Relaxed crystal structures

ScSbSe2 (P21/m), relaxed in r2SCAN+rVV10:
{"group": "P2_1/m", "cell": {"a": 6.795, "b": 3.957, "c": 8.326, "beta": 94.64}, "sites": [["Sc", "2e", 0.7811, 0.25, 0.0169], ["Se", "2e", 0.4285, 0.25, 0.159], ["Se", "2e", 0.0536, 0.25, 0.8082], ["Sb", "2e", 0.3506, 0.25, 0.4615]]}

ScSbSe2 (C2/m), relaxed in r2SCAN+rVV10:
{"group": "C2/m", "cell": {"a": 6.764, "b": 12.006, "c": 47.417, "beta": 89.87}, "sites": [["Sc", "4g", 0, 0.3394, 0], ["Se", "4i", 0.3308, 0, 0.0323], ["Se", "8j", 0.3308, 0.3181, 0.0323], ["Sc", "8j", 0.6615, 0.3394, 0.0645], ["Se", "4i", -0.0075, 0, 0.0968], ["Se", "8j", -0.0078, 0.3181, 0.0968], ["Sc", "8j", 0.3229, 0.3394, 0.1289], ["Se", "4i", 0.6536, 0, 0.1613], ["Se", "8j", 0.6536, 0.3179, 0.1613], ["Sc", "8j", -0.0163, 0.3397, 0.1934], ["Se", "4i", 0.3152, 0, 0.2257], ["Se", "8j", 0.3156, 0.3195, 0.2257], ["Sc", "8j", 0.6454, 0.3375, 0.2576], ["Se", "4i", -0.0109, 0, 0.2899], ["Se", "8j", -0.0271, 0.3224, 0.2906], ["Sb", "4i", 0.3219, 0, 0.3319], ["Sb", "8j", 0.3158, 0.3337, 0.3307], ["Se", "4i", 0.6469, 0, 0.3662], ["Se", "8j", 0.6514, 0.3335, 0.3634], ["Sb", "4i", -0.0114, 0, 0.4293], ["Sb", "8j", -0.0111, 0.3322, 0.4293], ["Sb", "4i", 0.3251, 0, 0.4641], ["Sb", "8j", 0.3237, 0.334, 0.4645]]}

ScSbSe2 (P21/m), relaxed in r2SCAN+rVV10:
{"group": "P2_1/m", "cell": {"a": 5.412, "b": 3.931, "c": 10.389, "beta": 88.82}, "sites": [["Sc", "2e", 0.2425, 0.25, 0.0957], ["Se", "2e", 0.7463, 0.25, 0.0876], ["Se", "2e", 0.2759, 0.75, 0.272], ["Sb", "2e", 0.8855, 0.75, 0.421]]}

ScSbSe2 (P21/m), relaxed in r2SCAN+rVV10:
{"group": "P2_1/m", "cell": {"a": 9.41, "b": 3.889, "c": 12.838, "beta": 93.27}, "sites": [["Sc", "2e", 0.9981, 0.75, 0.8574], ["Sc", "2e", 0.6686, 0.75, 0.0483], ["Se", "2e", 0.1481, 0.25, 0.7857], ["Se", "2e", 0.8357, 0.25, 0.959], ["Se", "2e", 0.5119, 0.25, 0.1245], ["Se", "2e", 0.1707, 0.25, 0.3283], ["Sb", "2e", 0.3481, 0.75, 0.2732], ["Sb", "2e", 0.5703, 0.75, 0.4423]]}

ScSbSe2 (P-1), relaxed in r2SCAN+rVV10:
{"group": "P-1", "cell": {"a": 7.693, "b": 7.694, "c": 37.528, "alpha": 91.15, "beta": 91.02, "gamma": 119.91}, "sites": [["Sc", "2i", 0.0406, 0.3823, 0.2944], ["Sc", "2i", 0.0505, 0.8804, 0.294], ["Sc", "2i", 0.0884, 0.4273, 0.5429], ["Sc", "2i", 0.103, 0.9267, 0.5433], ["Sc", "2i", 0.1369, 0.4701, 0.7911], ["Sc", "2i", 0.2338, 0.2201, 0.3744], ["Sc", "2i", 0.2815, 0.2642, 0.6237], ["Sc", "2i", 0.4107, 0.587, 0.4567], ["Sc", "2i", 0.4561, 0.6246, 0.706], ["Sb", "2i", 0.1404, 0.9717, 0.8039], ["Sb", "2i", 0.1608, 0.4943, 0.969], ["Sb", "2i", 0.1619, 0.8275, 0.9307], ["Sb", "2i", 0.1719, 0.1723, 0.0311], ["Sb", "2i", 0.1858, 0.8462, 0.0693], ["Sb", "2i", 0.3592, 0.025, 0.1952], ["Sb", "2i", 0.3628, 0.5284, 0.1961], ["Sb", "2i", 0.4871, 0.4812, 0.9306], ["Sb", "2i", 0.4952, 0.1626, 0.9715], ["Se", "2i", 0.0075, 0.835, 0.1589], ["Se", "2i", 0.0156, 0.3671, 0.1591], ["Se", "2i", 0.0596, 0.9009, 0.4167], ["Se", "2i", 0.071, 0.3984, 0.4173], ["Se", "2i", 0.1095, 0.9444, 0.6663], ["Se", "2i", 0.1177, 0.4432, 0.6662], ["Se", "2i", 0.1939, 0.6957, 0.2506], ["Se", "2i", 0.201, 0.2075, 0.2511], ["Se", "2i", 0.2436, 0.7435, 0.5], ["Se", "2i", 0.2473, 0.2528, 0.5002], ["Se", "2i", 0.2892, 0.2991, 0.7501], ["Se", "2i", 0.2905, 0.7854, 0.7494], ["Se", "2i", 0.3823, 0.5485, 0.3337], ["Se", "2i", 0.3839, 0.056, 0.3325], ["Se", "2i", 0.4324, 0.0981, 0.5824], ["Se", "2i", 0.4316, 0.5902, 0.5833], ["Se", "2i", 0.4608, 0.6413, 0.8411], ["Se", "2i", 0.4808, 0.1472, 0.8477]]}

ScSbSe2 (Pm), relaxed in r2SCAN+rVV10:
{"group": "Pm", "cell": {"a": 6.816, "b": 3.925, "c": 20.177, "beta": 82.01}, "sites": [["Se", "1a", 0, 0, 0], ["Se", "1b", 0.4936, 0.5, 0.005], ["Sc", "1a", 0.3177, 0, 0.0763], ["Sc", "1b", 0.7912, 0.5, 0.0754], ["Se", "1a", 0.6068, 0, 0.1535], ["Se", "1b", 0.0923, 0.5, 0.152], ["Sc", "1a", 0.8898, 0, 0.2373], ["Se", "1a", 0.198, 0, 0.306], ["Se", "1b", 0.7078, 0.5, 0.3092], ["Sb", "1b", 0.0066, 0.5, 0.3823], ["Se", "1a", 0.7852, 0, 0.4843], ["Se", "1b", 0.2812, 0.5, 0.4932], ["Sc", "1a", 0.0699, 0, 0.5634], ["Sc", "1b", 0.5891, 0.5, 0.5604], ["Se", "1a", 0.3939, 0, 0.6396], ["Se", "1b", 0.8786, 0.5, 0.6364], ["Sb", "1a", 0.5764, 0, 0.7471], ["Sb", "1b", 0.3918, 0.5, 0.8358], ["Sb", "1b", 0.0144, 0.5, 0.7969], ["Sb", "1a", 0.8306, 0, 0.8858]]}

ScSbSe2 (P21/m), relaxed in r2SCAN+rVV10:
{"group": "P2_1/m", "cell": {"a": 11.491, "b": 3.953, "c": 10.347, "beta": 70}, "sites": [["Sc", "2e", 0.1339, 0.25, 0.0612], ["Sc", "2e", 0.3738, 0.75, 0.1465], ["Se", "2e", 0.6227, 0.75, 0.0407], ["Se", "2e", 0.8839, 0.25, 0.1181], ["Se", "2e", 0.1269, 0.75, 0.2334], ["Se", "2e", 0.3886, 0.25, 0.3207], ["Sb", "2e", 0.1691, 0.25, 0.5142], ["Sb", "2e", 0.7189, 0.25, 0.3658]]}

ScSbSe2 (Pmc21), no spin, relaxed in r2SCAN+rVV10:
{"group": "Pmc2_1", "cell": {"a": 3.959, "b": 10.369, "c": 10.702}, "sites": [["Sc", "2b", 0.5, 0.0191, 0.25], ["Sc", "2a", 0, 0.1914, 0.493], ["Se", "2b", 0.5, -0.0085, -0.0004], ["Se", "2a", 0, 0.1892, 0.2486], ["Se", "2b", 0.5, 0.3701, 0.5212], ["Se", "2a", 0, 0.166, 0.7457], ["Sb", "2b", 0.5, 0.4861, 0.2982], ["Sb", "2a", 0, 0.351, 0.9109]]}

ScSbSe2 (Pnma), no spin, relaxed in r2SCAN+rVV10:
{"group": "Pnma", "cell": {"a": 19.622, "b": 3.989, "c": 11.495}, "sites": [["Sc", "4c", 0.0208, 0.25, 0.1475], ["Sc", "4c", 0.068, 0.75, 0.4144], ["Se", "4c", 0.0239, 0.75, 0.6345], ["Se", "4c", 0.0661, 0.25, 0.919], ["Se", "4c", 0.1058, 0.75, 0.1943], ["Se", "4c", 0.1561, 0.25, 0.4796], ["Sb", "4c", 0.253, 0.25, 0.3227], ["Sb", "4c", 0.1958, 0.25, 0.9779]]}

ScSbSe2 (P21/m), relaxed in r2SCAN+rVV10:
{"group": "P2_1/m", "cell": {"a": 11.617, "b": 3.949, "c": 10.18, "beta": 70.38}, "sites": [["Sc", "2e", 0.1234, 0.25, 0.0221], ["Sc", "2e", 0.3819, 0.75, 0.1406], ["Se", "2e", 0.6235, 0.75, 0.0454], ["Se", "2e", 0.8836, 0.25, 0.1479], ["Se", "2e", 0.1379, 0.75, 0.2068], ["Se", "2e", 0.3506, 0.25, 0.333], ["Sb", "2e", 0.9457, 0.75, 0.4359], ["Sb", "2e", 0.551, 0.25, 0.3949]]}

ScSbSe2 (P21/m), relaxed in r2SCAN+rVV10:
{"group": "P2_1/m", "cell": {"a": 21.58, "b": 3.952, "c": 10.332, "beta": 89.32}, "sites": [["Sc", "2e", 0.0667, 0.25, 0.1142], ["Sc", "2e", 0.1847, 0.75, 0.2844], ["Sc", "2e", 0.3155, 0.25, 0.0753], ["Sc", "2e", 0.4379, 0.75, 0.9007], ["Se", "2e", 0.0616, 0.75, 0.2847], ["Se", "2e", 0.0583, 0.75, 0.9276], ["Se", "2e", 0.1964, 0.25, 0.4634], ["Se", "2e", 0.1882, 0.25, 0.0999], ["Se", "2e", 0.3089, 0.75, 0.2624], ["Se", "2e", 0.3147, 0.75, 0.9065], ["Se", "2e", 0.4376, 0.25, 0.0864], ["Se", "2e", 0.446, 0.25, 0.7193], ["Sb", "2e", 0.0893, 0.25, 0.5874], ["Sb", "2e", 0.1452, 0.75, 0.7494], ["Sb", "2e", 0.3901, 0.75, 0.4501], ["Sb", "2e", 0.3349, 0.25, 0.6162]]}

ScSbSe2 (C2/m), relaxed in r2SCAN+rVV10:
{"group": "C2/m", "cell": {"a": 13.38, "b": 7.797, "c": 8.459, "beta": 98.83}, "sites": [["Sc", "4g", 0, 0.2593, 0], ["Sc", "4i", 0.2531, 0, 0.0062], ["Se", "8j", 0.8506, 0.2439, 0.178], ["Se", "4i", 0.0982, 0, 0.1829], ["Se", "4i", 0.6038, 0, 0.1759], ["Sb", "8j", 0.8882, 0.185, 0.4981]]}

ScSbSe2 (P21/m), relaxed in r2SCAN+rVV10:
{"group": "P2_1/m", "cell": {"a": 9.336, "b": 3.993, "c": 11.434, "beta": 99.31}, "sites": [["Sc", "2e", 0.0486, 0.25, 0.369], ["Sc", "2e", 0.8473, 0.25, 0.9025], ["Sb", "2e", 0.4664, 0.25, 0.6275], ["Sb", "2e", 0.5786, 0.25, 0.2016], ["Se", "2e", 0.1355, 0.25, 0.6038], ["Se", "2e", 0.3357, 0.25, 0.0563], ["Se", "2e", 0.7626, 0.25, 0.6664], ["Se", "2e", 0.9637, 0.25, 0.1313]]}
